Relaxed surfaces of Ag5In2O6 (P-31m)

Miller indices refer to the conventional cell with roughly a = 5.8 Å, c = 6.3 Å. A slab's termination, or an adsorbate's site, needn't be the most stable one. Unless it was free, the lattice is the bulk crystal's, which may come from another functional.

A (11-21) slab with CO2H added as an adsorbate (40 Ag, 1 C, 1 H, 16 In and 50 O atoms), relaxed in RPBE with the first 53 atoms held:
108
Lattice="8.753 0 0 -3.5707 16.7214 0 0 0 25.2529" pbc="T T F"
O 0.662 4.383 6.589
O 6.902 7.695 6.632
O 3.182 12.649 6.585
O 0.773 16.039 6.563
O 0.451 0.359 6.71
Ag -0.697 5.963 6.728
Ag 1.839 14.242 6.71
Ag 3.975 15.832 6.775
Ag 5.55 0.971 7.113
Ag 5.114 13.346 7.065
Ag 2.511 5.188 7.189
O 2.843 8.523 7.198
Ag -0.531 9.224 7.185
O 5.04 10.208 7.151
Ag -0.444 12.582 7.218
O 2.546 1.838 7.282
In 0.42 2.414 7.345
Ag 5.781 4.265 7.267
In -1.193 16.369 7.344
In 4.927 8.031 7.402
In 2.917 10.663 7.398
O 6.934 2.509 7.644
O -1.757 14.219 7.552
O 4.463 5.878 7.709
O 0.734 10.87 7.67
Ag 6.212 11.018 8.637
Ag 3.647 2.707 8.763
Ag 1.756 7.774 9.045
O 0.357 2.762 9.503
O 2.923 11.065 9.541
O -0.896 16.197 9.493
O 5.334 7.917 9.552
Ag 4.202 16.001 9.808
O 0.899 13.54 9.898
Ag 4.602 0.204 9.998
In 7.002 3.023 10.015
Ag 1.564 4.452 9.982
O 7.047 5.217 9.954
In 4.917 5.823 10.035
Ag -1.45 8.551 9.989
Ag 4.166 12.697 9.995
In 0.815 11.348 10.056
O -1.333 11.9 10.09
In -1.196 14.112 10.061
O 4.853 3.601 10.199
O 6.531 0.93 10.485
O 2.775 6.102 10.482
O 0.483 9.209 10.48
O 5.416 14.327 10.467
Ag 1.506 1.115 10.706
Ag 4.072 9.447 10.773
Ag -0.476 6.119 11.382
Ag 2.087 14.421 11.371
Ag 6.285 11.106 11.973
Ag 3.654 2.816 12.069
O 7.427 2.939 12.263
O 4.944 6.178 12.31
O 1.127 11.369 12.272
O -1.147 14.451 12.266
O 0.413 0.257 12.636
In 2.81 6.472 12.585
In 6.991 0.838 12.71
Ag 6.139 7.857 12.747
O 2.921 8.632 12.679
In 0.79 9.262 12.722
In 5.474 14.74 12.715
Ag 0.064 16.11 12.748
Ag 3.072 12.008 12.765
O 3.356 15.359 12.757
Ag 0.568 3.7 12.863
O 0.7 7.001 12.877
O 4.836 1.096 13.17
O -1.343 9.484 13.212
O 5.042 12.643 13.191
Ag 6.189 4.54 13.396
O 2.487 4.527 13.46
Ag -0.174 12.8 13.735
Ag 1.643 1.196 14.06
Ag 4.107 9.463 14.2
Ag -0.593 6.796 14.65
O 7.035 1.203 15.032
O 0.882 9.592 15.036
O -2.793 14.62 15.064
In 4.864 1.415 15.313
In 5.429 12.5 15.341
In -1.352 9.857 15.388
O 5.142 3.611 15.54
In 3.076 4.221 15.487
Ag 2.13 11.263 15.536
Ag 4.618 16.197 15.465
O 2.81 2.103 15.55
O 5.283 10.357 15.624
O -1.231 11.978 15.561
Ag -0.855 15.346 15.558
Ag -0.333 2.687 15.717
Ag 2.053 7.894 15.731
Ag 2.294 14.57 15.988
O 3.424 12.829 16.063
O 0.98 16.187 16.125
Ag 5.185 7.091 16.189
O -1.631 7.881 16.174
O 3.249 6.176 16.331
O 0.97 4.284 16.583
Ag 6.533 4.443 16.888
H 2.322 5.868 17.592
C 0.614 4.964 17.654
O -0.542 4.932 18.16
O 1.535 5.725 18.24

A (11-21) slab with CO2H added as an adsorbate (40 Ag, 1 C, 1 H, 16 In and 50 O atoms), relaxed in RPBE with the first 53 atoms held:
108
Lattice="8.753 0 0 -3.5707 16.7214 0 0 0 25.2529" pbc="T T F"
O 0.662 4.383 6.589
O 6.902 7.695 6.632
O 3.182 12.649 6.585
O 0.773 16.039 6.563
O 0.451 0.359 6.71
Ag -0.697 5.963 6.728
Ag 1.839 14.242 6.71
Ag 3.975 15.832 6.775
Ag 5.55 0.971 7.113
Ag 5.114 13.346 7.065
Ag 2.511 5.188 7.189
O 2.843 8.523 7.198
Ag -0.531 9.224 7.185
O 5.04 10.208 7.151
Ag -0.444 12.582 7.218
O 2.546 1.838 7.282
In 0.42 2.414 7.345
Ag 5.781 4.265 7.267
In -1.193 16.369 7.344
In 4.927 8.031 7.402
In 2.917 10.663 7.398
O 6.934 2.509 7.644
O -1.757 14.219 7.552
O 4.463 5.878 7.709
O 0.734 10.87 7.67
Ag 6.212 11.018 8.637
Ag 3.647 2.707 8.763
Ag 1.756 7.774 9.045
O 0.357 2.762 9.503
O 2.923 11.065 9.541
O -0.896 16.197 9.493
O 5.334 7.917 9.552
Ag 4.202 16.001 9.808
O 0.899 13.54 9.898
Ag 4.602 0.204 9.998
In 7.002 3.023 10.015
Ag 1.564 4.452 9.982
O 7.047 5.217 9.954
In 4.917 5.823 10.035
Ag -1.45 8.551 9.989
Ag 4.166 12.697 9.995
In 0.815 11.348 10.056
O -1.333 11.9 10.09
In -1.196 14.112 10.061
O 4.853 3.601 10.199
O 6.531 0.93 10.485
O 2.775 6.102 10.482
O 0.483 9.209 10.48
O 5.416 14.327 10.467
Ag 1.506 1.115 10.706
Ag 4.072 9.447 10.773
Ag -0.476 6.119 11.382
Ag 2.087 14.421 11.371
Ag 3.69 2.711 12.014
Ag 6.287 11.096 11.983
O 7.332 2.94 12.253
O 4.967 6.145 12.269
O 1.126 11.325 12.272
O -1.167 14.432 12.271
O 0.363 0.249 12.605
In 6.956 0.828 12.714
Ag 0.501 3.628 12.74
In 2.827 6.417 12.682
O 2.937 8.639 12.657
In 0.78 9.186 12.692
In 5.453 14.736 12.72
O 0.716 6.992 12.849
Ag 6.193 7.78 12.754
Ag 3.06 11.989 12.761
O 3.333 15.347 12.775
Ag 0.042 16.079 12.758
O 4.822 1.046 13.185
O 2.457 4.305 13.175
O -1.344 9.451 13.181
O 5.026 12.637 13.189
Ag 6.032 4.459 13.488
Ag -0.129 12.756 13.707
Ag 1.568 1.151 14.058
Ag 4.128 9.501 14.131
O 6.995 1.302 15.061
O 3.308 6.303 15.086
O 0.839 9.666 15.076
O -2.844 14.667 15.051
In 4.811 1.43 15.322
In 2.815 4.18 15.312
In -1.345 9.868 15.329
In 5.424 12.518 15.337
O 2.741 2.031 15.53
O 4.954 3.641 15.535
Ag 1.998 7.934 15.479
O -1.248 12.006 15.527
Ag 4.588 16.28 15.482
Ag -0.489 2.955 15.553
Ag 5.259 7.044 15.553
O 5.299 10.347 15.592
Ag 2.116 11.308 15.553
Ag -0.892 15.373 15.553
O -1.627 7.855 16.03
Ag 2.297 14.585 15.985
O 0.837 4.49 16.072
O 3.437 12.845 16.086
O 0.962 16.183 16.115
Ag -0.29 6.255 16.156
Ag 6.077 4.474 17.112
O -0.123 6.387 18.521
O 6.846 5.02 19.01
C -0.913 5.776 19.281
H -0.732 5.901 20.373

A (0001) slab (10 Ag, 4 In and 12 O atoms), relaxed in RPBE with the first 17 atoms held:
26
Lattice="5.9964 0 0 -2.9982 5.193 0 0 0 25.6409" pbc="T T F"
Ag 0 0 6.218
O 3.893 0 6.551
O 1.052 1.821 6.551
O -1.947 3.372 6.551
In 2.998 1.731 7.567
In 0 3.462 7.567
O 2.276 0 8.871
O -1.138 1.971 8.871
O 1.86 3.222 8.871
Ag 0 0 9.303
Ag 2.998 0 10.814
Ag -1.499 2.597 10.814
Ag 1.499 2.597 10.814
Ag 0 0 12.326
O 3.705 0 12.791
O 1.146 1.984 12.791
O -1.853 3.209 12.791
In 2.998 1.731 13.987
In 0 3.462 13.987
O 2.263 0 15.226
O -1.131 1.959 15.226
O 1.867 3.234 15.226
Ag 0 0 15.732
Ag 3.369 0 17.126
Ag 1.314 2.276 17.126
Ag -1.684 2.917 17.126

A (0001) slab with CO added as an adsorbate (10 Ag, 1 C, 4 In and 13 O atoms), relaxed in RPBE with the first 17 atoms held:
28
Lattice="5.9964 0 0 -2.9982 5.193 0 0 0 25.6409" pbc="T T F"
Ag 0 0 6.218
O 3.893 0 6.551
O 1.052 1.821 6.551
O -1.947 3.372 6.551
In 2.998 1.731 7.567
In 0 3.462 7.567
O 2.276 0 8.871
O -1.138 1.971 8.871
O 1.86 3.222 8.871
Ag 0 0 9.303
Ag 2.998 0 10.814
Ag -1.499 2.597 10.814
Ag 1.499 2.597 10.814
Ag 0 0 12.326
O 3.705 0 12.791
O 1.146 1.984 12.791
O -1.853 3.209 12.791
In 3.016 1.73 13.944
In -0.013 3.455 13.957
O 4.718 2.037 15.293
O -0.657 5.099 15.303
Ag 0.277 0.607 15.362
O 1.738 2.979 15.399
Ag -1.716 3.653 16.893
Ag 1.377 4.322 17.04
Ag 2.477 1.571 17.163
C 3.691 0.413 18.57
O 3.816 0.527 19.726

A (11-21) slab with CO2H added as an adsorbate (40 Ag, 1 C, 1 H, 16 In and 50 O atoms), relaxed in r2SCAN with the first 53 atoms held:
108
Lattice="8.55 0 0 -3.3375 16.2862 0 0 0 24.957" pbc="T T F"
O 0.437 0.349 6.735
O 0.739 4.303 6.668
O 6.855 7.511 6.729
O 3.269 12.353 6.738
O 0.953 15.654 6.706
Ag 4.012 15.413 6.84
Ag -0.55 5.85 6.913
Ag 1.941 13.881 6.937
O 5.045 9.948 7.077
Ag 5.47 0.993 7.199
Ag 2.53 5.115 7.249
O 2.851 8.282 7.181
Ag -0.365 8.973 7.234
Ag -0.283 12.265 7.195
Ag 5.167 13.022 7.161
O 2.542 1.822 7.251
In 0.472 2.364 7.336
Ag 5.75 4.203 7.275
In -1.002 15.982 7.339
In 4.897 7.843 7.376
In 2.982 10.368 7.368
O 6.864 2.477 7.646
O 0.871 10.593 7.645
O -1.535 13.891 7.572
O 4.453 5.767 7.711
Ag 6.224 10.732 8.525
Ag 3.634 2.704 8.691
Ag 1.663 7.477 8.901
O 0.447 2.736 9.446
O -0.702 15.836 9.444
O 5.317 7.789 9.481
O 3.031 10.755 9.47
O 1.09 13.231 9.683
Ag 4.332 15.639 9.677
O 7.006 5.16 9.835
Ag 4.538 0.251 9.909
In 6.933 3.002 9.918
Ag 1.614 4.406 9.902
Ag -1.286 8.364 9.902
In 0.973 11.073 9.928
O -1.112 11.619 9.922
Ag 4.248 12.365 9.892
In -0.976 13.776 9.908
In 4.904 5.746 9.95
O 4.843 3.585 10.086
O 5.478 13.971 10.326
O 6.44 0.954 10.354
O 2.798 6.034 10.383
O 0.63 8.979 10.367
Ag 1.536 1.146 10.631
Ag 4.125 9.232 10.738
Ag 2.233 14.074 11.176
Ag -0.358 6.017 11.281
Ag 3.662 2.702 11.81
Ag -2.085 10.69 11.79
O 7.247 2.906 12.087
O 5.031 6.087 12.128
O 1.277 11.087 12.125
O -0.924 14.097 12.058
O 0.379 0.253 12.409
In 0.976 8.997 12.443
In 6.84 0.84 12.523
Ag 0.607 3.553 12.53
In 5.525 14.363 12.492
Ag 0.249 15.722 12.527
In 2.947 6.315 12.55
O 3.03 8.495 12.593
Ag 3.219 11.714 12.588
O 3.422 14.945 12.621
O 0.846 6.878 12.717
Ag 6.28 7.655 12.703
O 4.76 1.094 12.948
O 5.22 12.264 12.858
O 2.513 4.249 12.973
Ag 6.045 4.421 13.317
O -0.961 9.222 13.258
Ag 0.311 12.706 13.509
Ag 1.576 1.139 13.833
Ag 4.216 9.373 14.039
Ag -0.165 5.84 14.412
O -2.625 14.343 14.736
O 6.865 1.339 14.794
O 3.268 6.233 14.776
In 4.743 1.476 15.046
In 5.539 12.257 14.975
In 2.792 4.138 15.091
Ag -0.396 2.917 15.246
O -0.942 11.944 15.201
O 3.472 12.512 15.23
Ag 2.367 14.222 15.23
Ag -0.676 14.976 15.167
Ag 4.642 15.91 15.177
O 2.724 2.022 15.264
O 4.885 3.613 15.29
Ag 5.146 7.028 15.332
In -1.042 9.859 15.261
Ag 2.022 7.812 15.399
O 5.453 10.179 15.461
Ag 2.156 10.983 15.553
O 1.142 15.786 15.675
O 0.846 4.457 15.772
O 0.841 9.43 16.028
O -1.483 7.743 16.125
Ag 6.231 4.732 16.387
C -0.974 7.208 17.207
H 0.336 8.613 17.212
O 7.203 6.11 17.667
O -0.03 7.868 17.825

A (11-21) slab with CO2H added as an adsorbate (40 Ag, 1 C, 1 H, 16 In and 50 O atoms), relaxed in r2SCAN with the first 53 atoms held:
108
Lattice="8.55 0 0 -3.3375 16.2862 0 0 0 24.957" pbc="T T F"
O 0.437 0.349 6.735
O 0.739 4.303 6.668
O 6.855 7.511 6.729
O 3.269 12.353 6.738
O 0.953 15.654 6.706
Ag 4.012 15.413 6.84
Ag -0.55 5.85 6.913
Ag 1.941 13.881 6.937
O 5.045 9.948 7.077
Ag 5.47 0.993 7.199
Ag 2.53 5.115 7.249
O 2.851 8.282 7.181
Ag -0.365 8.973 7.234
Ag -0.283 12.265 7.195
Ag 5.167 13.022 7.161
O 2.542 1.822 7.251
In 0.472 2.364 7.336
Ag 5.75 4.203 7.275
In -1.002 15.982 7.339
In 4.897 7.843 7.376
In 2.982 10.368 7.368
O 6.864 2.477 7.646
O 0.871 10.593 7.645
O -1.535 13.891 7.572
O 4.453 5.767 7.711
Ag 6.224 10.732 8.525
Ag 3.634 2.704 8.691
Ag 1.663 7.477 8.901
O 0.447 2.736 9.446
O -0.702 15.836 9.444
O 5.317 7.789 9.481
O 3.031 10.755 9.47
O 1.09 13.231 9.683
Ag 4.332 15.639 9.677
O 7.006 5.16 9.835
Ag 4.538 0.251 9.909
In 6.933 3.002 9.918
Ag 1.614 4.406 9.902
Ag -1.286 8.364 9.902
In 0.973 11.073 9.928
O -1.112 11.619 9.922
Ag 4.248 12.365 9.892
In -0.976 13.776 9.908
In 4.904 5.746 9.95
O 4.843 3.585 10.086
O 5.478 13.971 10.326
O 6.44 0.954 10.354
O 2.798 6.034 10.383
O 0.63 8.979 10.367
Ag 1.536 1.146 10.631
Ag 4.125 9.232 10.738
Ag 2.233 14.074 11.176
Ag -0.358 6.017 11.281
Ag -2.207 10.805 11.73
Ag 3.624 2.821 11.871
O 7.338 2.904 12.087
O 1.251 11.135 12.089
O -0.903 14.076 12.07
O 4.938 6.043 12.16
O 0.442 0.257 12.449
In 2.861 6.368 12.448
In 6.878 0.844 12.515
In 0.902 9.063 12.541
Ag 3.19 11.72 12.545
In 5.546 14.363 12.506
Ag 0.27 15.723 12.527
Ag 0.643 3.652 12.648
Ag 6.13 7.672 12.608
O 2.997 8.477 12.56
O 3.452 14.964 12.587
O 0.808 6.876 12.742
O 4.767 1.134 12.918
O 5.148 12.298 12.933
O -1.177 9.271 13.024
O 2.524 4.434 13.221
Ag 6.144 4.441 13.232
Ag 0.197 12.625 13.567
Ag 1.659 1.188 13.841
Ag 4.192 9.263 14.045
Ag -0.508 6.366 14.444
O 6.93 1.257 14.754
O 1.012 9.398 14.764
O -2.539 14.274 14.759
In 4.813 1.458 15.019
In 5.544 12.204 15.04
In -1.114 9.632 15.149
O 5.096 3.593 15.217
In 3.066 4.165 15.217
Ag 2.24 11.035 15.171
O -0.96 11.724 15.243
Ag -0.627 14.966 15.176
Ag 4.708 15.834 15.161
O 2.797 2.098 15.305
Ag -0.26 2.788 15.293
Ag 2.126 7.728 15.399
O 5.375 10.132 15.429
Ag 2.417 14.222 15.428
O 3.543 12.544 15.596
O 1.163 15.805 15.699
Ag 5.208 7.011 15.806
O -1.414 7.696 15.864
O 3.324 6.092 15.985
O 1.016 4.377 16.147
Ag 6.499 4.551 16.41
C 0.694 5.041 17.234
H 2.432 5.864 17.182
O -0.455 5.035 17.714
O 1.632 5.732 17.825

A (11-21) slab with CO2H added as an adsorbate (40 Ag, 1 C, 1 H, 16 In and 50 O atoms), relaxed in r2SCAN with the first 53 atoms held:
108
Lattice="8.55 0 0 -3.3375 16.2862 0 0 0 24.957" pbc="T T F"
O 0.437 0.349 6.735
O 0.739 4.303 6.668
O 6.855 7.511 6.729
O 3.269 12.353 6.738
O 0.953 15.654 6.706
Ag 4.012 15.413 6.84
Ag -0.55 5.85 6.913
Ag 1.941 13.881 6.937
O 5.045 9.948 7.077
Ag 5.47 0.993 7.199
Ag 2.53 5.115 7.249
O 2.851 8.282 7.181
Ag -0.365 8.973 7.234
Ag -0.283 12.265 7.195
Ag 5.167 13.022 7.161
O 2.542 1.822 7.251
In 0.472 2.364 7.336
Ag 5.75 4.203 7.275
In -1.002 15.982 7.339
In 4.897 7.843 7.376
In 2.982 10.368 7.368
O 6.864 2.477 7.646
O 0.871 10.593 7.645
O -1.535 13.891 7.572
O 4.453 5.767 7.711
Ag 6.224 10.732 8.525
Ag 3.634 2.704 8.691
Ag 1.663 7.477 8.901
O 0.447 2.736 9.446
O -0.702 15.836 9.444
O 5.317 7.789 9.481
O 3.031 10.755 9.47
O 1.09 13.231 9.683
Ag 4.332 15.639 9.677
O 7.006 5.16 9.835
Ag 4.538 0.251 9.909
In 6.933 3.002 9.918
Ag 1.614 4.406 9.902
Ag -1.286 8.364 9.902
In 0.973 11.073 9.928
O -1.112 11.619 9.922
Ag 4.248 12.365 9.892
In -0.976 13.776 9.908
In 4.904 5.746 9.95
O 4.843 3.585 10.086
O 5.478 13.971 10.326
O 6.44 0.954 10.354
O 2.798 6.034 10.383
O 0.63 8.979 10.367
Ag 1.536 1.146 10.631
Ag 4.125 9.232 10.738
Ag 2.233 14.074 11.176
Ag -0.358 6.017 11.281
Ag 3.695 2.627 11.825
O 7.301 2.847 12.106
O 4.979 6.169 12.132
O 1.282 11.121 12.066
O -0.966 13.863 12.076
Ag -1.251 11.608 12.213
O 0.351 0.202 12.344
In 6.793 0.804 12.541
Ag 0.675 3.533 12.522
In 2.867 6.307 12.544
Ag 6.211 7.848 12.477
O 3.019 8.464 12.54
In 0.942 9.023 12.513
Ag 3.193 11.708 12.525
In 5.464 14.345 12.517
O 3.38 14.942 12.636
Ag 0.21 15.588 12.561
O -1.176 9.546 12.742
Ag 6.097 4.475 12.768
O 0.783 6.868 12.784
O 4.714 1.012 13.02
O 2.585 4.238 12.979
O 5.08 12.305 12.954
Ag 1.561 1.079 13.743
Ag 0.865 13.045 13.73
Ag 4.234 9.38 13.926
O -0.999 11.823 14.246
O 1.008 9.498 14.717
O -2.567 14.366 14.713
O 6.857 1.31 14.793
O 3.326 6.157 14.877
O -1.435 7.676 14.987
In -1.078 9.778 15.014
In 4.714 1.418 15.13
In 2.848 4.07 15.094
Ag -0.095 6.137 15.088
Ag 5.196 6.993 15.067
In 5.53 12.308 15.104
O 2.642 1.953 15.199
Ag -0.295 2.783 15.223
Ag 2.263 11.089 15.228
Ag 4.664 15.896 15.195
Ag 2.128 7.826 15.284
O 5.44 10.201 15.329
Ag -0.673 15.034 15.291
Ag 6.391 4.656 15.604
O 4.745 3.44 15.73
O 0.873 4.423 15.661
O 3.541 12.593 15.749
Ag 2.407 14.26 15.691
O 1.125 15.812 15.933
O -0.606 10.6 17.013
O -1.894 12.466 17.014
C -1.069 11.66 17.509
H -0.689 11.919 18.511

A (11-21) slab with CO2H added as an adsorbate (40 Ag, 1 C, 1 H, 16 In and 50 O atoms), relaxed in r2SCAN with the first 53 atoms held:
108
Lattice="8.55 0 0 -3.3375 16.2862 0 0 0 24.957" pbc="T T F"
O 0.437 0.349 6.735
O 0.739 4.303 6.668
O 6.855 7.511 6.729
O 3.269 12.353 6.738
O 0.953 15.654 6.706
Ag 4.012 15.413 6.84
Ag -0.55 5.85 6.913
Ag 1.941 13.881 6.937
O 5.045 9.948 7.077
Ag 5.47 0.993 7.199
Ag 2.53 5.115 7.249
O 2.851 8.282 7.181
Ag -0.365 8.973 7.234
Ag -0.283 12.265 7.195
Ag 5.167 13.022 7.161
O 2.542 1.822 7.251
In 0.472 2.364 7.336
Ag 5.75 4.203 7.275
In -1.002 15.982 7.339
In 4.897 7.843 7.376
In 2.982 10.368 7.368
O 6.864 2.477 7.646
O 0.871 10.593 7.645
O -1.535 13.891 7.572
O 4.453 5.767 7.711
Ag 6.224 10.732 8.525
Ag 3.634 2.704 8.691
Ag 1.663 7.477 8.901
O 0.447 2.736 9.446
O -0.702 15.836 9.444
O 5.317 7.789 9.481
O 3.031 10.755 9.47
O 1.09 13.231 9.683
Ag 4.332 15.639 9.677
O 7.006 5.16 9.835
Ag 4.538 0.251 9.909
In 6.933 3.002 9.918
Ag 1.614 4.406 9.902
Ag -1.286 8.364 9.902
In 0.973 11.073 9.928
O -1.112 11.619 9.922
Ag 4.248 12.365 9.892
In -0.976 13.776 9.908
In 4.904 5.746 9.95
O 4.843 3.585 10.086
O 5.478 13.971 10.326
O 6.44 0.954 10.354
O 2.798 6.034 10.383
O 0.63 8.979 10.367
Ag 1.536 1.146 10.631
Ag 4.125 9.232 10.738
Ag 2.233 14.074 11.176
Ag -0.358 6.017 11.281
Ag 6.236 10.935 11.691
Ag 3.734 2.593 11.779
O 7.275 2.896 12.088
O 4.984 6.091 12.109
O 1.247 11.12 12.083
O -0.934 14.038 12.072
O 0.41 0.253 12.429
In 6.857 0.827 12.521
Ag 0.663 3.536 12.479
In 2.87 6.299 12.541
Ag 6.168 7.746 12.492
O 2.938 8.436 12.504
In 0.891 9.025 12.536
In 5.529 14.37 12.513
Ag 3.153 11.735 12.555
O 3.441 14.955 12.588
Ag 0.256 15.653 12.556
O 2.603 4.209 12.857
O 0.711 6.797 12.921
O -1.174 9.391 12.872
O 4.772 1.024 12.978
O 5.081 12.335 12.99
Ag 6.098 4.471 13.235
Ag 0.252 12.643 13.561
Ag 1.616 1.135 13.851
Ag 4.17 9.332 13.907
O 6.887 1.276 14.789
O 3.349 6.177 14.792
O 0.981 9.521 14.766
O -2.561 14.323 14.756
In 2.936 4.102 14.954
In -1.126 9.767 14.982
In 4.781 1.435 15.065
Ag -0.395 2.893 15.079
Ag -0.087 6.202 15.076
Ag 5.265 6.919 15.083
In 5.507 12.26 15.088
O 4.999 3.585 15.191
Ag 2.229 11.123 15.217
O -0.991 11.833 15.25
Ag -0.64 14.972 15.22
Ag 4.682 15.867 15.19
O 2.767 2.036 15.29
O 0.903 4.451 15.3
O -1.416 7.707 15.288
O 5.373 10.145 15.33
Ag 2.207 7.889 15.371
Ag 2.417 14.234 15.569
O 3.561 12.571 15.771
O 1.143 15.8 15.799
Ag 6.306 4.609 16.43
O 0.434 6.583 17.227
O 7.28 5.387 18.115
C -0.253 6.12 18.164
H 0.081 6.393 19.181

A (11-21) slab (40 Ag, 16 In and 48 O atoms), relaxed in r2SCAN with the first 53 atoms held:
104
Lattice="8.55 0 0 -3.3375 16.2862 0 0 0 24.957" pbc="T T F"
O 0.437 0.349 6.735
O 0.739 4.303 6.668
O 6.855 7.511 6.729
O 3.269 12.353 6.738
O 0.953 15.654 6.706
Ag 4.012 15.413 6.84
Ag -0.55 5.85 6.913
Ag 1.941 13.881 6.937
O 5.045 9.948 7.077
Ag 5.47 0.993 7.199
Ag 2.53 5.115 7.249
O 2.851 8.282 7.181
Ag -0.365 8.973 7.234
Ag -0.283 12.265 7.195
Ag 5.167 13.022 7.161
O 2.542 1.822 7.251
In 0.472 2.364 7.336
Ag 5.75 4.203 7.275
In -1.002 15.982 7.339
In 4.897 7.843 7.376
In 2.982 10.368 7.368
O 6.864 2.477 7.646
O 0.871 10.593 7.645
O -1.535 13.891 7.572
O 4.453 5.767 7.711
Ag 6.224 10.732 8.525
Ag 3.634 2.704 8.691
Ag 1.663 7.477 8.901
O 0.447 2.736 9.446
O -0.702 15.836 9.444
O 5.317 7.789 9.481
O 3.031 10.755 9.47
O 1.09 13.231 9.683
Ag 4.332 15.639 9.677
O 7.006 5.16 9.835
Ag 4.538 0.251 9.909
In 6.933 3.002 9.918
Ag 1.614 4.406 9.902
Ag -1.286 8.364 9.902
In 0.973 11.073 9.928
O -1.112 11.619 9.922
Ag 4.248 12.365 9.892
In -0.976 13.776 9.908
In 4.904 5.746 9.95
O 4.843 3.585 10.086
O 5.478 13.971 10.326
O 6.44 0.954 10.354
O 2.798 6.034 10.383
O 0.63 8.979 10.367
Ag 1.536 1.146 10.631
Ag 4.125 9.232 10.738
Ag 2.233 14.074 11.176
Ag -0.358 6.017 11.281
Ag 6.305 10.863 11.726
Ag 3.681 2.655 11.827
O 7.32 2.852 12.102
O 4.946 6.119 12.13
O 1.238 11.115 12.091
O -0.923 14.05 12.075
O 0.37 0.22 12.372
In 6.83 0.803 12.538
Ag 0.675 3.552 12.545
In 2.85 6.315 12.548
O 2.986 8.472 12.535
In 0.902 9.018 12.529
In 5.523 14.344 12.508
Ag 6.177 7.723 12.564
Ag 3.155 11.728 12.557
O 3.422 14.933 12.617
Ag 0.261 15.677 12.559
Ag 6.098 4.456 12.786
O 0.784 6.858 12.775
O 4.765 1.062 13.01
O 2.58 4.252 13.008
O -1.154 9.33 12.987
O 5.101 12.304 12.977
Ag 0.227 12.621 13.568
Ag 1.58 1.1 13.766
Ag 4.202 9.359 13.932
O -2.575 14.322 14.746
O 6.897 1.324 14.807
O 1.006 9.499 14.814
O 3.408 6.198 14.884
In 4.742 1.436 15.12
In 2.88 4.106 15.112
In -1.106 9.721 15.087
In 5.527 12.248 15.08
O 2.673 1.981 15.206
Ag 2.243 11.117 15.227
Ag -0.65 14.97 15.214
Ag 4.676 15.885 15.184
Ag -0.259 2.809 15.253
Ag 5.257 7.066 15.291
Ag 2.157 7.825 15.264
O -0.976 11.809 15.27
O 5.382 10.142 15.381
Ag -0.063 6.207 15.506
Ag 6.416 4.678 15.627
Ag 2.423 14.236 15.554
O 4.779 3.454 15.713
O 0.923 4.434 15.738
O -1.394 7.731 15.707
O 3.573 12.578 15.74
O 1.138 15.788 15.802

A (11-21) slab with OH added as an adsorbate (40 Ag, 1 H, 16 In and 49 O atoms), relaxed in r2SCAN with the first 53 atoms held:
106
Lattice="8.55 0 0 -3.3375 16.2862 0 0 0 24.957" pbc="T T F"
O 0.437 0.349 6.735
O 0.739 4.303 6.668
O 6.855 7.511 6.729
O 3.269 12.353 6.738
O 0.953 15.654 6.706
Ag 4.012 15.413 6.84
Ag -0.55 5.85 6.913
Ag 1.941 13.881 6.937
O 5.045 9.948 7.077
Ag 5.47 0.993 7.199
Ag 2.53 5.115 7.249
O 2.851 8.282 7.181
Ag -0.365 8.973 7.234
Ag -0.283 12.265 7.195
Ag 5.167 13.022 7.161
O 2.542 1.822 7.251
In 0.472 2.364 7.336
Ag 5.75 4.203 7.275
In -1.002 15.982 7.339
In 4.897 7.843 7.376
In 2.982 10.368 7.368
O 6.864 2.477 7.646
O 0.871 10.593 7.645
O -1.535 13.891 7.572
O 4.453 5.767 7.711
Ag 6.224 10.732 8.525
Ag 3.634 2.704 8.691
Ag 1.663 7.477 8.901
O 0.447 2.736 9.446
O -0.702 15.836 9.444
O 5.317 7.789 9.481
O 3.031 10.755 9.47
O 1.09 13.231 9.683
Ag 4.332 15.639 9.677
O 7.006 5.16 9.835
Ag 4.538 0.251 9.909
In 6.933 3.002 9.918
Ag 1.614 4.406 9.902
Ag -1.286 8.364 9.902
In 0.973 11.073 9.928
O -1.112 11.619 9.922
Ag 4.248 12.365 9.892
In -0.976 13.776 9.908
In 4.904 5.746 9.95
O 4.843 3.585 10.086
O 5.478 13.971 10.326
O 6.44 0.954 10.354
O 2.798 6.034 10.383
O 0.63 8.979 10.367
Ag 1.536 1.146 10.631
Ag 4.125 9.232 10.738
Ag 2.233 14.074 11.176
Ag -0.358 6.017 11.281
Ag 6.231 10.935 11.686
Ag 3.757 2.555 11.766
O 7.289 2.881 12.093
O 4.996 6.096 12.113
O 1.248 11.133 12.08
O -0.939 14.03 12.07
O 0.396 0.239 12.408
In 6.847 0.816 12.526
Ag 0.696 3.52 12.456
In 2.888 6.294 12.542
Ag 6.176 7.76 12.479
O 2.928 8.422 12.499
In 0.902 9.044 12.532
In 5.525 14.362 12.511
Ag 3.153 11.746 12.556
O 3.435 14.946 12.594
Ag 0.248 15.639 12.561
O 2.651 4.202 12.823
O -1.156 9.4 12.867
O 4.763 1.002 13
O 0.691 6.782 13.003
O 5.083 12.331 12.997
Ag 6.024 4.404 13.163
Ag 0.286 12.672 13.564
Ag 1.598 1.11 13.83
Ag 4.195 9.358 13.867
O -2.564 14.327 14.749
O 6.861 1.251 14.801
O 3.368 6.173 14.8
O 1.015 9.537 14.762
In 2.931 4.088 14.928
Ag -0.385 2.85 15.036
Ag -0.039 6.249 14.974
In -1.093 9.813 14.962
In 4.745 1.39 15.093
O 0.887 4.469 15.091
Ag 5.281 6.975 15.082
In 5.516 12.267 15.094
Ag 2.261 11.135 15.229
Ag -0.645 14.951 15.239
Ag 4.671 15.855 15.191
O 2.718 2.019 15.272
O 4.932 3.511 15.273
O -1.351 7.758 15.318
Ag 2.261 7.914 15.337
O 5.397 10.149 15.312
O -0.972 11.869 15.259
Ag 2.417 14.224 15.618
O 3.585 12.577 15.812
O 1.125 15.776 15.859
Ag 6.343 4.616 16.213
O -0.645 5.81 16.918
H -1.046 6.677 17.099
